Relaxed structures: amorphous Co86Ta14

A learned potential made each cell by melting and quenching, and DFT then relaxed it at 0 K.

A cell of the glass, with its volume free (Co86Ta14), relaxed in r2SCAN:
100
Lattice="10.5679 0 0 0 10.5679 0 0 0 10.5679" pbc="T T T"
Co 5.918 0.51 0.014
Co 2.03 1.101 0.136
Co 3.518 9.345 0.115
Co 4.081 2.568 0.222
Co 9.865 8.547 0.322
Co 10.102 0.315 0.501
Co 10.463 2.628 0.628
Co 5.524 4.552 0.683
Co 4.508 6.949 0.734
Co 0.624 4.753 0.786
Ta 1.557 7.351 0.919
Ta 7.25 6.802 1.038
Co 5.694 9.142 1.198
Co 6.416 2.257 1.31
Ta 3.068 4.705 1.446
Co 1.473 9.822 1.439
Co 4.017 0.647 1.67
Co 7.908 0.41 1.785
Co 2.306 2.31 2.148
Co 9.235 5.004 2.078
Co 8.733 2.529 2.232
Co 9.725 7.205 2.24
Co 7.005 4.279 2.428
Co 3.529 8.877 2.436
Co 7.742 8.732 2.561
Co 9.991 9.526 2.565
Co 0.071 1.124 2.666
Co 4.7 3.025 2.663
Co 5.165 5.594 2.812
Co 1.207 5.628 2.895
Co 0.287 3.51 2.982
Co 5.51 7.854 3.071
Co 5.891 10.515 3.082
Co 3.22 6.751 3.151
Co 1.068 8.114 3.505
Co 2.194 10.364 3.533
Co 7.532 6.447 3.589
Co 6.676 2.157 3.702
Co 8.462 3.997 4.148
Co 3.296 4.244 4.138
Ta 8.371 0.22 4.221
Co 3.993 1.309 4.161
Co 1.556 1.888 4.325
Co 9.236 8.293 4.501
Co 5.94 4.41 4.641
Ta 10.052 5.952 4.561
Co 9.79 2.231 4.715
Co 6.841 8.579 4.829
Co 4.536 9.623 4.785
Co 0.109 10.37 4.992
Co 2.076 6.111 5.114
Co 2.793 8.32 5.085
Co 1.102 4.009 5.246
Ta 4.897 6.773 5.377
Co 6.305 0.483 5.52
Co 2.284 0.142 5.835
Co 5.183 2.59 5.797
Co 7.66 5.488 5.775
Co 7.552 2.661 5.888
Co 0.666 8.153 6.017
Co 2.891 2.506 6.087
Co 9.459 3.909 6.512
Co 3.965 4.651 6.516
Co 0.56 2.036 6.634
Co 9.158 7.019 6.659
Co 4.305 0.611 6.84
Co 9.027 1.055 6.842
Co 5.621 9.129 6.891
Ta 8.286 9.262 6.882
Co 0.414 5.602 7.034
Co 2.506 6.515 7.293
Co 6.901 7.08 7.276
Co 0.481 10.2 7.339
Ta 6.333 4.288 7.51
Ta 3.072 9.058 7.608
Co 1.899 3.909 7.652
Co 4.707 6.836 7.782
Ta 6.588 0.864 8.059
Co 2.172 1.232 8.134
Co 4.158 2.695 8.112
Co 8.406 2.786 8.308
Co 8.651 5.442 8.293
Ta 0.253 7.757 8.523
Co -0.001 1.588 9.018
Co 10.363 3.975 8.965
Co 9.335 10.101 8.967
Co 8.318 7.716 9.096
Ta 3.984 4.998 9.23
Co 4.043 0.585 9.305
Ta 5.73 8.535 9.292
Co 1.471 5.629 9.381
Co 6.434 5.949 9.461
Co 2.959 7.488 9.451
Co 6.083 2.854 9.564
Co 1.356 9.766 9.557
Co 1.962 3.23 9.868
Co 8.208 1.494 10.223
Co 9.674 6.176 10.379
Ta 8.079 4.084 10.53
Co 7.719 9.529 10.556

A cell of the glass, with its volume free (Co86Ta14), relaxed in r2SCAN:
100
Lattice="10.5844 0 0 0 10.5844 0 0 0 10.5844" pbc="T T T"
Co 2.413 5.04 0.125
Co 9.597 6.761 0.115
Co 3.96 0.952 0.181
Co 8.125 0.668 0.314
Ta 7.59 8.664 0.432
Co 10.024 9.63 0.417
Co 1.641 0.106 0.55
Co 2.151 2.39 0.483
Co 0.185 3.832 0.526
Co 8.525 2.946 0.646
Co 3.799 7.032 0.704
Ta 1.436 7.93 0.839
Co 4.38 4.024 0.879
Ta 6.029 6.012 1.242
Co 4.986 8.944 1.237
Co 8.484 5.206 1.426
Co 10.258 1.256 1.624
Ta 6.098 0.623 1.765
Co 6.463 3.328 1.779
Co 0.527 5.761 1.772
Co 9.43 7.821 2.111
Co 3.258 10.395 2.152
Co 2.038 3.749 2.324
Co 4.141 2.263 2.362
Co 3.168 5.748 2.436
Co 8.777 10.137 2.406
Co 0.725 9.68 2.634
Co 1.737 1.456 2.749
Co 8.145 1.86 2.703
Ta 10.117 3.476 2.912
Co 6.935 8.792 2.864
Co 2.981 8.162 2.989
Co 5.085 7.355 3.189
Co 5.325 4.719 3.431
Co 7.348 6.623 3.425
Co 0.778 7.514 3.529
Co 7.71 4.222 3.582
Co 9.518 5.95 3.602
Co 4.98 9.822 3.625
Co 5.977 2.27 4.012
Co 1.296 5.255 3.99
Ta 10.296 0.753 4.239
Co 7.325 0.2 4.252
Co 9.114 8.483 4.33
Co 3.391 3.852 4.396
Co 3.352 1.498 4.452
Co 2.496 9.897 4.471
Co 3.606 6.18 4.654
Co 1.168 2.849 4.79
Co 8.551 2.43 5.017
Co 5.787 6.359 5.27
Co 9.894 4.349 5.363
Co 4.311 8.413 5.376
Co 2.113 7.687 5.471
Co 0.422 9.249 5.52
Co 6.537 4.081 5.615
Co 8.192 6.123 5.618
Co 4.811 0.15 5.746
Co 10.487 6.672 5.67
Ta 6.844 8.661 5.715
Co 8.804 10.492 6.013
Co 4.741 2.566 6.058
Co 1.961 5.363 6.12
Co 1.745 0.712 6.183
Ta 6.969 1.546 6.614
Co 4.375 4.794 6.677
Co 9.178 8.319 6.809
Ta 2.489 2.937 6.94
Ta 10.086 2.082 7.07
Co 8.277 4.041 7.208
Co 3.889 7.005 7.174
Co 2.727 9.374 7.22
Co 0.188 4.728 7.455
Ta 6.514 5.964 7.625
Co 1.009 7.44 7.592
Co 5.15 9.115 7.647
Co 0.151 10.239 7.589
Co 9.152 6.3 7.972
Co 5.784 3.442 8.05
Ta 4.53 0.951 8.163
Co 2.59 5.188 8.295
Co 7.316 8.209 8.333
Ta 8.288 10.405 8.49
Co 2.117 1.027 8.774
Co 8.014 2.381 8.912
Co 1.168 3.399 9.053
Co 9.805 8.313 9.078
Co 2.773 7.346 9.216
Co 3.672 3.179 9.327
Co 1.314 9.337 9.292
Co 4.658 5.494 9.373
Co 9.203 4.431 9.464
Co 0.681 5.965 9.481
Co 5.363 7.741 9.6
Ta 10.354 1.439 9.785
Co 3.615 9.444 9.815
Co 5.995 10.137 9.788
Co 7.519 6.38 9.889
Co 6.042 1.955 10.103
Co 6.744 4.19 10.059

A cell of the glass, with its volume free (Co86Ta14), relaxed in r2SCAN:
100
Lattice="10.5721 0 0 0 10.5721 0 0 0 10.5721" pbc="T T T"
Co 0.526 8.956 0.039
Co 6.927 7.078 0.114
Co 9.303 10.411 0.084
Co 6.652 4.593 0.269
Co 1.336 0.587 0.593
Co 2.377 5.462 0.625
Co 4.737 6.395 0.61
Co 7.692 1.842 0.682
Co 8.871 5.853 0.656
Co 4.573 8.794 0.903
Co 3.728 0.694 1.043
Co 0.192 4.414 1.027
Co 0.515 6.966 1.21
Ta 2.465 2.947 1.32
Co 10.009 1.877 1.518
Co 5.912 0.261 1.606
Co 9.006 8.158 1.608
Co 2.222 9.248 1.642
Co 5.609 2.874 1.744
Co 6.78 8.589 2.111
Co 8.069 3.76 2.182
Co 0.027 9.92 2.208
Co 8.257 10.544 2.175
Co 6.812 5.838 2.311
Co 2.887 7.159 2.291
Ta 4.155 4.842 2.711
Co 1.965 0.921 2.832
Co 1.389 5.29 2.802
Co 9.5 5.891 2.879
Co 5.043 7.4 2.94
Co 4.008 9.724 3.037
Co 7.176 1.669 3.2
Co 10.189 3.542 3.273
Ta 4.34 1.676 3.565
Ta 0.658 7.766 3.615
Co 8.837 9.011 3.83
Co 6.161 3.746 3.903
Ta 10.192 1.02 4.067
Ta 2.016 3.295 4.157
Co 7.088 7.416 4.231
Ta 6.228 9.837 4.287
Co 7.9 5.212 4.43
Co 1.879 9.761 4.363
Co 8.329 2.971 4.689
Co 2.717 5.76 4.796
Co 5.424 5.892 4.791
Ta 3.606 8.039 4.997
Co 9.252 7.066 5.084
Co 8.155 0.407 5.182
Ta 0.246 5.264 5.299
Co 1.728 1.293 5.422
Co 4.26 3.804 5.363
Co 6.078 1.773 5.468
Co 4.142 10.472 5.459
Co 10.507 2.916 5.817
Co 10.162 9.327 5.806
Co 1.281 7.708 6.019
Co 7.873 8.69 6.143
Co 6.327 4.078 6.456
Co 3.633 1.893 6.582
Co 8.625 4.651 6.613
Co 7.034 6.4 6.574
Co 2.254 3.981 6.702
Co 5.478 8.228 6.673
Co 10.24 0.725 6.843
Co 4.251 5.873 6.791
Ta 8.187 2.079 6.989
Ta 2.023 10.054 7.005
Co 6.627 10.389 7.058
Ta 9.632 7.06 7.44
Co 1.673 6.027 7.585
Co 1.277 2.105 7.708
Co 3.22 7.879 7.74
Co 5.554 1.765 7.82
Co 4.371 10.084 7.751
Co 4.439 3.819 8.079
Ta 10.332 4.07 8.176
Co 8.955 9.759 8.19
Co 7.234 8.032 8.41
Co 0.939 8.321 8.456
Co 7.124 3.491 8.747
Co 5.885 5.726 8.731
Co 0.651 0.169 9
Co 8.242 5.632 8.962
Co 9.389 1.68 9.137
Co 3.566 5.934 9.084
Co 7.301 0.734 9.164
Ta 3.173 1.628 9.233
Co 2.14 4.072 9.257
Co 5.002 8.015 9.256
Co 0.445 6.082 9.602
Co 2.846 9.711 9.678
Co 9.198 7.875 9.834
Co 5.224 10.444 9.806
Co 5.558 2.189 10.147
Co 0.68 2.508 10.106
Co 2.549 7.569 10.345
Co 8.964 3.632 10.405
Co 4.293 4.105 10.517
Co 7.2 9.38 10.502

A cell of the glass, with its volume free (Co86Ta14), relaxed in r2SCAN:
100
Lattice="10.5784 0 0 0 10.5784 0 0 0 10.5784" pbc="T T T"
Co 1.33 2.103 0.027
Co 0.39 7.607 0.034
Co 5.766 4.15 0.4
Ta 5.622 1.575 0.677
Co 3.387 3.253 0.683
Co 2.369 6.276 0.652
Co 8.905 6.638 0.91
Ta 3.073 0.127 1.081
Co 7.422 8.6 1.095
Co 4.021 8.072 1.154
Co 0.429 0.236 1.282
Co 1.02 4.165 1.402
Co 7.703 2.956 1.546
Co 8.376 0.495 1.565
Co 4.451 5.694 1.641
Co 1.752 8.59 1.721
Co 10.184 2.237 1.902
Co 5.744 10.065 1.935
Ta 9.735 8.839 2.061
Co 6.82 5.427 2.168
Co 0.525 6.445 2.2
Co 2.033 2.13 2.422
Ta 9.291 4.676 2.541
Co 5.2 3.407 2.62
Co 2.793 4.659 2.762
Ta 5.804 7.677 2.876
Co 4.285 1.3 2.989
Co 8.543 7 3.248
Co 3.73 9.37 3.198
Co 1.578 10.336 3.39
Ta 6.987 1.347 3.543
Ta 2.733 7.082 3.589
Co 7.634 9.368 3.584
Co 0.859 3.805 3.739
Co 9.765 0.185 3.756
Co 7.145 3.935 3.932
Co 9.31 2.543 4.002
Co 0.557 8.297 3.977
Co 3.259 3.1 4.402
Ta 4.848 5.277 4.411
Co 0.117 5.995 4.473
Co 5.435 10.125 4.532
Co 1.049 1.626 4.558
Co 6.907 6.743 4.955
Co 3.335 0.799 5.068
Co 5.423 2.644 5.148
Co 4.68 7.857 5.098
Co 8.652 5.165 5.219
Co 2.159 5.112 5.308
Co 2.616 9.193 5.339
Ta 9.121 8.054 5.494
Co 8.423 0.071 5.649
Co 7.935 2.641 5.821
Co 0.377 9.884 5.79
Co 10.436 3.827 5.865
Co 1.168 7.431 6.092
Co 6.728 8.8 6.083
Co 6.329 0.73 6.3
Co 10.097 1.606 6.26
Co 2.007 2.812 6.335
Co 6.6 4.731 6.257
Co 3.263 6.875 6.649
Co 10.237 5.958 6.926
Co 1.913 0.68 7.129
Co 4.161 1.744 7.061
Ta 4.124 4.393 7.098
Co 5.582 6.772 7.073
Ta 4.439 9.597 7.154
Co 7.925 6.713 7.44
Co 6.314 2.789 7.488
Co 1.502 4.723 7.549
Co 2.107 9.016 7.752
Co 8.158 9.573 7.819
Co 10.248 0.06 7.933
Co 8.273 1.353 7.916
Ta 8.686 4.084 7.885
Ta 10.353 8.172 8.192
Co 0.221 2.511 8.339
Co 5.872 0.71 8.613
Co 6.318 8.533 8.563
Co 2.586 2.793 8.713
Co 6.215 4.909 8.685
Co 1.815 6.69 8.728
Co 4.116 7.385 8.891
Co 3.467 0.565 9.132
Co 4.81 2.853 9.221
Co 9.994 5.781 9.36
Co 8.282 7.674 9.56
Co 1.131 10.541 9.619
Co 7.34 2.631 9.694
Co 3.813 5.088 9.656
Co 1.39 4.499 9.818
Co 2.481 8.676 9.991
Co 9.44 1.379 10.052
Co 4.947 9.524 10.127
Co 7.321 10.434 10.118
Co 9.497 9.61 10.238
Co 9.802 3.604 10.458
Co 7.912 4.905 10.457
Ta 6.026 6.755 10.491
